Relaxed structures from a DFT study of Ir on W's site at the 1/2⟨111⟩ edge dislocation in W (Im-3m)

They can include metastable forms and reference structures, such as a clean host or a free molecule. Learned potentials proposed many of the starting structures, and made any amorphous part.

The defect in the dipole's cell (IrW608), relaxed in PBEsol with the first 428 atoms held:
609
Lattice="39.8148 0 0 0.4843 31.2347 -2.5757 0 0 7.7272" pbc="T T T"
W 19.298 15.622 -1.289
W 0.711 15.689 -1.291
W 3.355 15.82 -1.294
W 16.659 15.759 -1.286
W 6.01 15.929 -1.294
W 14.012 15.882 -1.284
W 8.679 15.984 -1.291
W 11.351 15.967 -1.287
W 3.272 20.339 -1.292
W 16.762 20.297 -1.286
W 5.967 20.417 -1.292
W 11.377 20.444 -1.288
W 14.076 20.389 -1.286
W 8.672 20.455 -1.29
W 3.152 24.807 -1.289
W 16.925 24.777 -1.291
W 5.909 24.88 -1.291
W 8.663 24.918 -1.29
W 11.415 24.911 -1.289
W 14.168 24.861 -1.289
W 19.92 29.047 -1.291
W 40.011 29.091 -1.287
W 3.028 29.21 -1.289
W 17.08 29.177 -1.29
W 5.849 29.31 -1.29
W 14.257 29.289 -1.29
W 8.653 29.368 -1.291
W 11.45 29.361 -1.29
W 5.374 9.097 -0.057
W 7.901 9.272 -0.063
W 0.574 0.068 -0.001
W 17.627 0.074 -0.002
W 3.426 0.197 -0.001
W 14.772 0.211 -0.003
W 6.273 0.311 -0.003
W 11.928 0.324 0
W 9.102 0.365 -0.002
W 26.237 4.12 -0.001
W 29.012 4.095 0
W 31.789 4.123 0.001
W 23.455 4.192 0
W 34.573 4.195 0
W 20.657 4.295 0.002
W 37.372 4.295 -0.003
W 0.37 4.408 -0.006
W 17.84 4.415 0.005
W 3.21 4.536 -0.01
W 14.991 4.553 0.006
W 6.105 4.687 -0.01
W 12.079 4.715 -0.001
W 9.093 4.819 0
W 23.569 8.638 -0.002
W 26.292 8.576 -0.002
W 29.019 8.553 -0.001
W 31.748 8.574 0.001
W 34.474 8.634 0.002
W 20.855 8.729 0.001
W 37.193 8.722 -0.002
W 18.154 8.838 0.008
W 39.901 8.827 -0.008
W 2.76 8.949 -0.023
W 15.489 8.968 0.026
W 10.375 9.293 0.041
W 37.052 13.234 0.002
W 21.007 13.252 -0.003
W 18.364 13.384 -0.001
W 39.701 13.363 0
W 2.523 13.502 -0.004
W 15.731 13.528 0.002
W 5.157 13.643 -0.005
W 7.801 13.742 -0.004
W 13.098 13.666 0.002
W 10.452 13.753 0
W 18.472 17.949 0.001
W 2.43 18.047 -0.005
W 5.097 18.148 -0.005
W 15.82 18.071 0.002
W 7.779 18.21 -0.003
W 10.468 18.217 0
W 13.151 18.166 0.002
W 18.644 22.481 -0.005
W 2.308 22.552 -0.002
W 5.031 22.632 -0.004
W 15.933 22.578 -0.001
W 7.758 22.681 -0.003
W 10.486 22.687 -0.001
W 13.212 22.651 0
W 18.875 26.91 -0.005
W 2.158 26.983 0
W 16.072 27.02 -0.002
W 4.952 27.076 -0.002
W 7.733 27.134 -0.003
W 10.508 27.145 -0.002
W 13.285 27.104 -0.001
W 21.919 31.124 0
W 36.119 31.087 -0.002
W 38.972 31.217 -0.001
W 12.895 9.13 0.063
W 7.845 6.914 1.249
W 25.276 1.925 1.288
W 28.078 1.872 1.288
W 30.875 1.887 1.288
W 22.458 2.027 1.288
W 33.685 1.962 1.288
W 36.509 2.071 1.286
W 19.623 2.152 1.289
W 39.346 2.193 1.285
W 2.385 2.325 1.284
W 16.77 2.29 1.288
W 13.895 2.44 1.286
W 5.261 2.468 1.286
W 8.141 2.579 1.282
W 11.014 2.568 1.288
W 28.098 6.325 1.287
W 30.85 6.332 1.288
W 22.591 6.436 1.289
W 25.346 6.362 1.287
W 33.605 6.383 1.288
W 19.829 6.534 1.292
W 36.365 6.465 1.286
W 17.058 6.646 1.3
W 39.13 6.564 1.281
W 2.091 6.674 1.271
W 4.908 6.789 1.259
W 14.248 6.765 1.31
W 11.331 6.902 1.325
W 25.418 10.831 1.284
W 28.12 10.79 1.286
W 30.826 10.796 1.288
W 33.528 10.847 1.29
W 22.728 10.913 1.284
W 36.219 10.936 1.29
W 20.054 11.022 1.287
W 38.894 11.047 1.287
W 17.401 11.149 1.293
W 1.731 11.175 1.279
W 4.355 11.326 1.27
W 14.775 11.3 1.302
W 6.958 11.479 1.267
W 9.565 11.543 1.288
W 12.173 11.461 1.306
W 20.178 15.576 1.285
W 1.592 15.734 1.284
W 17.539 15.714 1.289
W 14.896 15.844 1.292
W 4.239 15.86 1.281
W 12.24 15.945 1.29
W 6.899 15.955 1.283
W 9.57 15.986 1.287
W 1.483 20.271 1.284
W 17.653 20.261 1.288
W 4.169 20.369 1.283
W 6.868 20.435 1.285
W 12.278 20.431 1.289
W 14.973 20.361 1.29
W 9.574 20.457 1.287
W 1.309 24.746 1.289
W 17.845 24.745 1.283
W 4.072 24.835 1.286
W 15.086 24.836 1.286
W 6.828 24.898 1.285
W 9.58 24.921 1.286
W 12.332 24.899 1.287
W 20.871 29.001 1.285
W 1.141 29.131 1.288
W 18.025 29.135 1.285
W 3.97 29.246 1.286
W 6.786 29.336 1.285
W 12.383 29.343 1.285
W 15.196 29.255 1.286
W 9.586 29.374 1.285
W 3.644 8.994 2.544
W 6.228 9.16 2.504
W 8.746 9.3 2.54
W 18.579 0.028 2.575
W 1.525 0.112 2.575
W 4.377 0.238 2.574
W 15.724 0.166 2.573
W 7.218 0.338 2.571
W 12.874 0.291 2.574
W 10.042 0.362 2.574
W 27.163 4.106 2.575
W 29.937 4.099 2.576
W 32.716 4.143 2.576
W 24.384 4.164 2.575
W 35.505 4.226 2.575
W 21.591 4.258 2.577
W 38.308 4.331 2.572
W 1.313 4.449 2.568
W 18.781 4.373 2.579
W 15.946 4.505 2.583
W 4.167 4.583 2.566
W 7.089 4.737 2.574
W 13.058 4.661 2.581
W 10.076 4.81 2.566
W 24.476 8.614 2.573
W 27.2 8.563 2.574
W 29.928 8.555 2.576
W 32.656 8.59 2.577
W 21.758 8.696 2.575
W 35.381 8.661 2.577
W 19.052 8.8 2.581
W 38.098 8.755 2.572
W 0.982 8.865 2.564
W 16.375 8.921 2.593
W 13.754 9.07 2.625
W 11.222 9.255 2.642
W 21.891 13.211 2.572
W 19.244 13.339 2.574
W 37.936 13.276 2.577
W 0.766 13.408 2.574
W 16.608 13.479 2.577
W 3.401 13.55 2.571
W 13.976 13.623 2.578
W 6.037 13.683 2.571
W 11.336 13.732 2.577
W 8.685 13.758 2.573
W 19.353 17.905 2.576
W 0.66 17.966 2.572
W 16.705 18.033 2.577
W 3.317 18.084 2.57
W 14.043 18.138 2.578
W 5.99 18.174 2.571
W 8.675 18.219 2.573
W 11.364 18.205 2.576
W 16.838 22.548 2.574
W 3.215 22.581 2.572
W 14.12 22.63 2.576
W 5.939 22.653 2.572
W 8.667 22.688 2.573
W 11.395 22.68 2.575
W 19.814 26.871 2.57
W 40.102 26.911 2.577
W 3.09 27.016 2.574
W 17.005 26.986 2.572
W 5.88 27.1 2.573
W 8.658 27.144 2.573
W 11.433 27.137 2.574
W 14.212 27.08 2.574
W 22.871 31.078 2.576
W 37.07 31.13 2.574
W 20.015 31.216 2.575
W 3.022 6.712 3.841
W 5.87 6.835 3.829
W 5.223 11.382 3.842
W 7.826 11.514 3.846
W 26.212 1.9 3.864
W 29.01 1.869 3.864
W 31.81 1.906 3.864
W 23.399 1.989 3.863
W 34.625 1.996 3.863
W 20.57 2.109 3.864
W 37.454 2.111 3.861
W 0.48 2.236 3.86
W 17.724 2.243 3.864
W 3.342 2.372 3.86
W 14.856 2.39 3.862
W 6.223 2.512 3.862
W 11.973 2.532 3.86
W 9.099 2.584 3.859
W 26.263 6.345 3.862
W 29.015 6.322 3.863
W 31.768 6.345 3.864
W 23.51 6.408 3.863
W 34.524 6.407 3.863
W 20.75 6.499 3.866
W 37.286 6.497 3.86
W 0.238 6.599 3.854
W 17.984 6.607 3.872
W 15.193 6.724 3.884
W 8.96 6.919 3.85
W 12.319 6.864 3.899
W 26.318 10.813 3.861
W 29.022 10.786 3.862
W 31.728 10.808 3.864
W 23.624 10.882 3.859
W 34.427 10.874 3.866
W 20.943 10.983 3.861
W 37.113 10.971 3.865
W 18.283 11.105 3.866
W 39.78 11.088 3.86
W 2.609 11.222 3.852
W 15.648 11.246 3.874
W 13.041 11.413 3.883
W 10.437 11.53 3.874
W 39.646 15.643 3.862
W 18.419 15.668 3.863
W 2.473 15.778 3.858
W 15.778 15.802 3.867
W 5.124 15.897 3.857
W 13.127 15.916 3.867
W 7.788 15.974 3.86
W 10.46 15.981 3.864
W 18.542 20.222 3.863
W 2.377 20.306 3.859
W 15.868 20.331 3.865
W 5.068 20.395 3.859
W 7.77 20.447 3.861
W 13.178 20.412 3.865
W 10.476 20.453 3.863
W 18.767 24.71 3.857
W 2.231 24.778 3.863
W 16.005 24.808 3.861
W 4.99 24.859 3.861
W 7.746 24.911 3.861
W 10.498 24.919 3.862
W 13.25 24.882 3.862
W 39.063 29.049 3.864
W 18.971 29.092 3.86
W 2.086 29.171 3.863
W 16.137 29.217 3.861
W 4.91 29.28 3.861
W 13.319 29.319 3.861
W 7.72 29.356 3.861
W 10.518 29.371 3.861
W 16.676 0.12 5.149
W 5.325 0.277 5.149
W 13.822 0.253 5.149
W 8.161 0.356 5.148
W 36.438 4.259 5.149
W 39.246 4.369 5.146
W 2.259 4.491 5.142
W 5.133 4.634 5.141
W 11.078 4.768 5.137
W 25.384 8.593 5.149
W 39.001 8.79 5.146
W 1.873 8.905 5.135
W 4.513 9.043 5.108
W 7.064 9.223 5.073
W 22.777 13.173 5.147
W 20.125 13.295 5.148
W 1.645 13.455 5.149
W 4.278 13.598 5.146
W 6.918 13.717 5.147
W 1.544 18.008 5.147
W 4.206 18.118 5.146
W 6.884 18.195 5.147
W 17.742 22.515 5.148
W 4.122 22.608 5.147
W 6.848 22.669 5.148
W 17.939 26.949 5.147
W 6.806 27.119 5.148
W 9.583 27.148 5.149
W 15.141 27.052 5.149
W 39.438 0.025 5.15
W 2.475 0.155 5.151
W 10.984 0.347 5.151
W 25.311 4.14 5.151
W 28.088 4.098 5.151
W 30.863 4.108 5.152
W 22.524 4.224 5.152
W 33.644 4.167 5.151
W 19.72 4.334 5.154
W 16.896 4.459 5.158
W 14.028 4.606 5.156
W 8.095 4.783 5.159
W 28.11 8.556 5.15
W 30.838 8.562 5.152
W 33.565 8.611 5.153
W 22.663 8.666 5.15
W 36.287 8.69 5.151
W 19.952 8.763 5.154
W 17.263 8.878 5.163
W 14.616 9.017 5.187
W 12.057 9.2 5.225
W 9.556 9.3 5.156
W 38.819 13.319 5.152
W 17.486 13.431 5.151
W 14.854 13.577 5.154
W 12.218 13.703 5.154
W 9.568 13.762 5.15
W 17.589 17.992 5.153
W 14.932 18.106 5.154
W 9.572 18.221 5.15
W 12.259 18.189 5.153
W 1.403 22.52 5.151
W 15.027 22.606 5.151
W 9.577 22.69 5.15
W 12.304 22.668 5.151
W 1.223 26.947 5.152
W 4.022 27.047 5.15
W 12.358 27.123 5.15
W 23.822 31.034 5.152
W 20.968 31.17 5.151
W 38.021 31.173 5.15
W 27.145 1.883 6.44
W 29.943 1.875 6.44
W 32.746 1.932 6.439
W 24.338 1.955 6.439
W 35.567 2.032 6.438
W 21.515 2.067 6.44
W 18.675 2.197 6.44
W 38.399 2.151 6.436
W 1.431 2.28 6.436
W 15.814 2.339 6.439
W 4.301 2.42 6.437
W 12.933 2.49 6.436
W 7.182 2.55 6.436
W 10.057 2.582 6.439
W 27.181 6.332 6.438
W 29.933 6.325 6.439
W 24.428 6.383 6.439
W 32.686 6.362 6.44
W 35.444 6.435 6.438
W 21.671 6.467 6.441
W 38.208 6.53 6.435
W 1.163 6.636 6.426
W 18.907 6.569 6.446
W 3.961 6.749 6.413
W 6.849 6.882 6.393
W 27.219 10.799 6.437
W 29.924 10.788 6.439
W 32.629 10.825 6.441
W 21.835 10.947 6.436
W 24.52 10.855 6.435
W 35.324 10.903 6.442
W 38.005 11.008 6.439
W 0.849 11.131 6.433
W 19.167 11.063 6.44
W 16.523 11.196 6.447
W 3.483 11.273 6.424
W 6.089 11.435 6.417
W 8.694 11.537 6.429
W 16.128 6.685 6.456
W 13.293 6.811 6.466
W 10.273 6.922 6.451
W 13.906 11.357 6.457
W 11.304 11.501 6.455
W 29.916 19.695 -1.286
W 27.313 19.767 -1.315
W 32.519 19.802 -1.261
W 24.71 19.907 -1.31
W 35.123 19.963 -1.27
W 22.085 20.054 -1.298
W 37.753 20.11 -1.282
W 0.594 20.234 -1.29
W 19.434 20.182 -1.29
W 28.216 24.307 -1.334
W 25.277 24.447 -1.319
W 34.625 24.489 -1.261
W 22.459 24.56 -1.308
W 37.431 24.607 -1.273
W 0.388 24.714 -1.285
W 19.687 24.673 -1.297
W 28.533 28.649 -1.292
W 31.395 28.668 -1.283
W 25.653 28.765 -1.287
W 34.277 28.808 -1.288
W 22.773 28.911 -1.291
W 37.157 28.96 -1.286
W 31.719 24.327 -1.241
W 29.088 21.935 -0.06
W 26.585 22.076 -0.079
W 29.023 13.024 -0.002
W 31.712 13.045 0.002
W 23.665 13.142 -0.005
W 26.337 13.058 -0.004
W 34.39 13.124 0.003
W 29.034 17.49 0
W 31.69 17.508 -0.002
W 26.388 17.558 -0.002
W 34.325 17.639 0.005
W 23.752 17.68 -0.007
W 21.116 17.817 -0.002
W 36.957 17.783 0.003
W 39.594 17.921 -0.002
W 24 22.239 -0.037
W 36.732 22.335 0.018
W 21.341 22.367 -0.014
W 39.412 22.452 0.005
W 30.451 26.401 0.002
W 27.479 26.487 0
W 33.438 26.59 0.008
W 24.544 26.655 -0.013
W 36.327 26.749 0.009
W 21.692 26.787 -0.01
W 39.162 26.874 0.003
W 27.611 30.896 -0.003
W 30.433 30.877 0.001
W 24.77 30.996 0
W 33.262 30.956 0.003
W 31.558 22.001 0.125
W 34.099 22.19 0.052
W 26.235 24.41 1.244
W 25.471 15.336 1.28
W 28.136 15.266 1.285
W 30.808 15.267 1.289
W 33.476 15.339 1.293
W 22.821 15.448 1.282
W 36.125 15.462 1.291
W 38.767 15.597 1.288
W 28.185 19.736 1.279
W 30.79 19.712 1.289
W 25.579 19.86 1.265
W 33.389 19.852 1.317
W 22.962 20.008 1.273
W 35.998 20.015 1.301
W 20.32 20.14 1.283
W 38.636 20.153 1.291
W 29.309 24.254 1.287
W 32.728 24.386 1.333
W 23.391 24.523 1.263
W 35.571 24.531 1.309
W 20.61 24.636 1.276
W 38.358 24.644 1.297
W 29.486 28.643 1.286
W 26.613 28.72 1.288
W 32.353 28.708 1.291
W 23.729 28.864 1.285
W 35.241 28.863 1.288
W 38.111 29.005 1.29
W 27.427 22.048 2.481
W 24.873 22.193 2.527
W 27.231 13.041 2.572
W 29.919 13.024 2.576
W 24.553 13.109 2.571
W 32.606 13.067 2.579
W 35.28 13.156 2.579
W 27.266 17.522 2.571
W 29.917 17.484 2.575
W 24.628 17.635 2.569
W 32.565 17.554 2.579
W 35.201 17.686 2.581
W 21.995 17.772 2.572
W 37.834 17.831 2.577
Ir 29.916 21.857 2.587
W 34.972 22.244 2.614
W 22.235 22.326 2.556
W 19.547 22.442 2.568
W 37.62 22.377 2.588
W 0.501 22.488 2.578
W 28.477 26.428 2.584
W 31.454 26.45 2.57
W 25.509 26.606 2.562
W 22.639 26.745 2.564
W 34.41 26.65 2.586
W 37.276 26.792 2.583
W 28.553 30.88 2.574
W 31.372 30.895 2.579
W 25.72 30.957 2.575
W 34.211 30.996 2.577
W 32.407 22.09 2.668
W 26.443 19.807 3.831
W 23.836 19.96 3.846
W 27.18 24.357 3.815
W 24.324 24.488 3.836
W 21.532 24.598 3.848
W 26.357 15.304 3.857
W 29.027 15.258 3.861
W 31.699 15.285 3.866
W 23.703 15.408 3.858
W 34.359 15.378 3.87
W 21.06 15.534 3.86
W 37.006 15.505 3.866
W 29.041 19.692 3.866
W 31.646 19.764 3.873
W 34.252 19.911 3.884
W 21.202 20.098 3.855
W 36.873 20.064 3.874
W 39.52 20.194 3.864
W 30.674 24.246 3.865
W 33.679 24.45 3.9
W 36.502 24.57 3.882
W 39.28 24.68 3.87
W 30.44 28.648 3.867
W 27.574 28.679 3.861
W 24.689 28.815 3.863
W 33.316 28.756 3.865
W 36.201 28.913 3.865
W 21.818 28.958 3.861
W 28.266 21.967 5.035
W 28.126 13.028 5.149
W 25.445 13.083 5.147
W 25.506 17.594 5.144
W 22.873 17.726 5.146
W 25.736 22.138 5.087
W 23.119 22.283 5.125
W 20.448 22.405 5.141
W 29.48 26.391 5.149
W 26.485 26.551 5.144
W 23.589 26.701 5.139
W 20.75 26.83 5.144
W 26.667 30.923 5.15
W 30.816 13.033 5.153
W 33.498 13.092 5.155
W 36.167 13.194 5.155
W 28.144 17.487 5.153
W 30.8 17.5 5.151
W 33.443 17.598 5.152
W 36.078 17.735 5.156
W 20.237 17.862 5.151
W 38.713 17.877 5.151
W 30.731 21.945 5.234
W 33.239 22.132 5.219
W 35.846 22.292 5.179
W 38.515 22.416 5.16
W 32.449 26.519 5.155
W 35.374 26.702 5.162
W 38.221 26.835 5.157
W 29.492 30.871 5.151
W 32.316 30.92 5.155
W 35.162 31.038 5.152
W 27.246 15.284 6.435
W 29.918 15.253 6.439
W 32.587 15.311 6.442
W 24.586 15.37 6.434
W 35.243 15.419 6.443
W 21.94 15.49 6.435
W 37.887 15.551 6.441
